Relaxed structures: I4/mmm MoSi2(101) on P63/mmc MoSe2(0001)

4 cells of MoSi2(101) on 6 of MoSe2(0001), with [010] along [11-20]; the film is strained by +3.5% and +1.8% in the plane and −1.1% along its normal. The learned potential PET-MAD placed the film on the substrate, for up to three pairs of terminations. DFT then relaxed up to 6 Å on each side of the interface, with the rest of the substrate held and the rest of the film rigid, and the same atoms of each slab alone.

The interface (40 Mo, 48 Se and 32 Si atoms), relaxed in r2SCAN+rVV10:
120
Lattice="3.31 0 0 0 17.1991 0 0 0 50.4" pbc="T T F"
Se 1.66 0.955 7.387
Se 0.005 3.822 7.387
Se 1.66 6.688 7.387
Se 0.005 9.555 7.387
Se 1.66 12.421 7.387
Se 0.005 15.288 7.387
Mo 0.003 1.91 9.042
Mo 1.658 4.777 9.042
Mo 0.003 7.643 9.042
Mo 1.658 10.51 9.042
Mo 0.003 13.376 9.042
Mo 1.658 16.243 9.042
Se 1.657 0.954 10.691
Se 0.002 3.82 10.691
Se 1.657 6.687 10.691
Se 0.002 9.553 10.691
Se 1.657 12.42 10.691
Se 0.002 15.286 10.691
Se 0 1.911 13.975
Se 1.655 4.777 13.975
Se 0 7.644 13.975
Se 1.655 10.511 13.975
Se 0 13.377 13.975
Se 1.655 16.244 13.975
Mo 1.655 0.956 15.635
Mo 0 3.822 15.635
Mo 1.655 6.689 15.635
Mo 0 9.555 15.635
Mo 1.655 12.422 15.635
Mo 0 15.288 15.635
Se 0 1.911 17.294
Se 1.655 4.777 17.294
Se 0 7.644 17.294
Se 1.655 10.511 17.294
Se 0 13.377 17.294
Se 1.655 16.244 17.294
Se 1.655 0.956 20.538
Se 0 3.822 20.538
Se 1.655 6.689 20.538
Se 0 9.555 20.538
Se 1.655 12.422 20.538
Se 0 15.288 20.538
Mo 0 1.911 22.198
Mo 1.655 4.777 22.198
Mo 0 7.644 22.198
Mo 1.655 10.511 22.198
Mo 0 13.377 22.198
Mo 1.655 16.244 22.198
Se 1.655 0.956 23.857
Se 0 3.822 23.857
Se 1.655 6.689 23.857
Se 0 9.555 23.857
Se 1.655 12.422 23.857
Se 0 15.288 23.857
Se 0 7.623 26.903
Se 1.655 4.685 26.977
Se 1.655 10.518 26.968
Se 0 1.8 27.131
Se 0 13.403 27.113
Se 1.655 16.154 27.238
Mo 1.655 6.66 28.551
Mo 0 9.51 28.594
Mo 0 3.797 28.677
Mo 1.655 12.361 28.698
Mo 1.655 0.89 28.814
Mo 0 15.217 28.915
Se 0 7.597 30.229
Se 1.655 4.837 30.279
Se 1.655 10.411 30.293
Se 0 1.911 30.426
Se 0 13.2 30.428
Se 1.655 16.206 30.605
Si 3.308 1.452 32.878
Si 1.653 5.688 32.872
Si 3.308 9.954 32.877
Si 1.653 14.269 32.971
Mo 1.653 16.837 33.628
Mo 1.653 8.218 33.74
Mo 3.308 12.522 33.694
Mo 3.308 3.951 33.783
Si 1.653 2.175 34.624
Si 3.308 6.446 34.635
Si 1.653 10.725 34.615
Si 3.308 15.066 34.621
Si 3.308 0.287 35.534
Si 1.653 4.594 35.599
Si 3.308 8.871 35.581
Si 1.653 13.161 35.571
Mo 1.653 15.665 36.548
Mo 3.308 2.738 36.585
Mo 1.653 7.055 36.601
Mo 3.308 11.361 36.574
Si 1.653 0.933 37.539
Si 1.653 9.536 37.546
Si 3.308 13.838 37.541
Si 3.308 5.235 37.554
Si 1.653 3.369 38.507
Si 3.308 7.669 38.507
Si 1.653 11.969 38.507
Si 3.308 16.269 38.507
Mo 3.308 1.55 39.466
Mo 1.653 5.849 39.466
Mo 3.308 10.149 39.466
Mo 1.653 14.449 39.466
Si 3.307 4.029 40.486
Si 1.652 8.329 40.486
Si 3.307 12.628 40.486
Si 1.652 16.928 40.486
Si 1.654 2.154 41.439
Si 3.309 6.453 41.439
Si 1.654 10.753 41.439
Si 3.309 15.053 41.439
Mo 3.308 0.379 42.338
Mo 1.653 4.678 42.338
Mo 3.308 8.978 42.338
Mo 1.653 13.278 42.338
Si 3.307 2.893 43.133
Si 1.652 7.193 43.133
Si 3.307 11.493 43.133
Si 1.652 15.792 43.133

The strained slab of I4/mmm MoSi2(101) alone (16 Mo and 32 Si atoms), relaxed in r2SCAN+rVV10:
48
Lattice="3.31 0 0 0 17.1991 0 0 0 24" pbc="T T F"
Si 3.306 1.316 6.845
Si 1.651 5.616 6.845
Si 3.306 9.916 6.845
Si 1.651 14.215 6.845
Mo 3.306 3.844 7.703
Mo 1.651 8.144 7.703
Mo 3.306 12.444 7.703
Mo 1.651 16.744 7.703
Si 1.651 2.065 8.582
Si 3.306 6.364 8.582
Si 1.651 10.664 8.582
Si 3.306 14.964 8.582
Si 3.306 0.202 9.538
Si 1.651 4.502 9.538
Si 3.306 8.801 9.538
Si 1.651 13.101 9.538
Mo 3.306 2.674 10.563
Mo 1.651 6.974 10.563
Mo 3.306 11.274 10.563
Mo 1.651 15.573 10.563
Si 1.651 0.858 11.509
Si 3.306 5.157 11.509
Si 1.651 9.457 11.509
Si 3.306 13.757 11.509
Si 1.651 3.295 12.476
Si 3.306 7.595 12.476
Si 1.651 11.895 12.476
Si 3.306 16.195 12.476
Mo 3.306 1.475 13.436
Mo 1.651 5.775 13.436
Mo 3.306 10.075 13.436
Mo 1.651 14.375 13.436
Si 3.305 3.955 14.456
Si 1.65 8.255 14.456
Si 3.305 12.554 14.456
Si 1.65 16.854 14.456
Si 1.652 2.079 15.409
Si 3.307 6.379 15.409
Si 1.652 10.679 15.409
Si 3.307 14.979 15.409
Mo 3.306 0.304 16.308
Mo 1.651 4.604 16.308
Mo 3.306 8.904 16.308
Mo 1.651 13.204 16.308
Si 3.305 2.819 17.103
Si 1.65 7.118 17.103
Si 3.305 11.418 17.103
Si 1.65 15.718 17.103
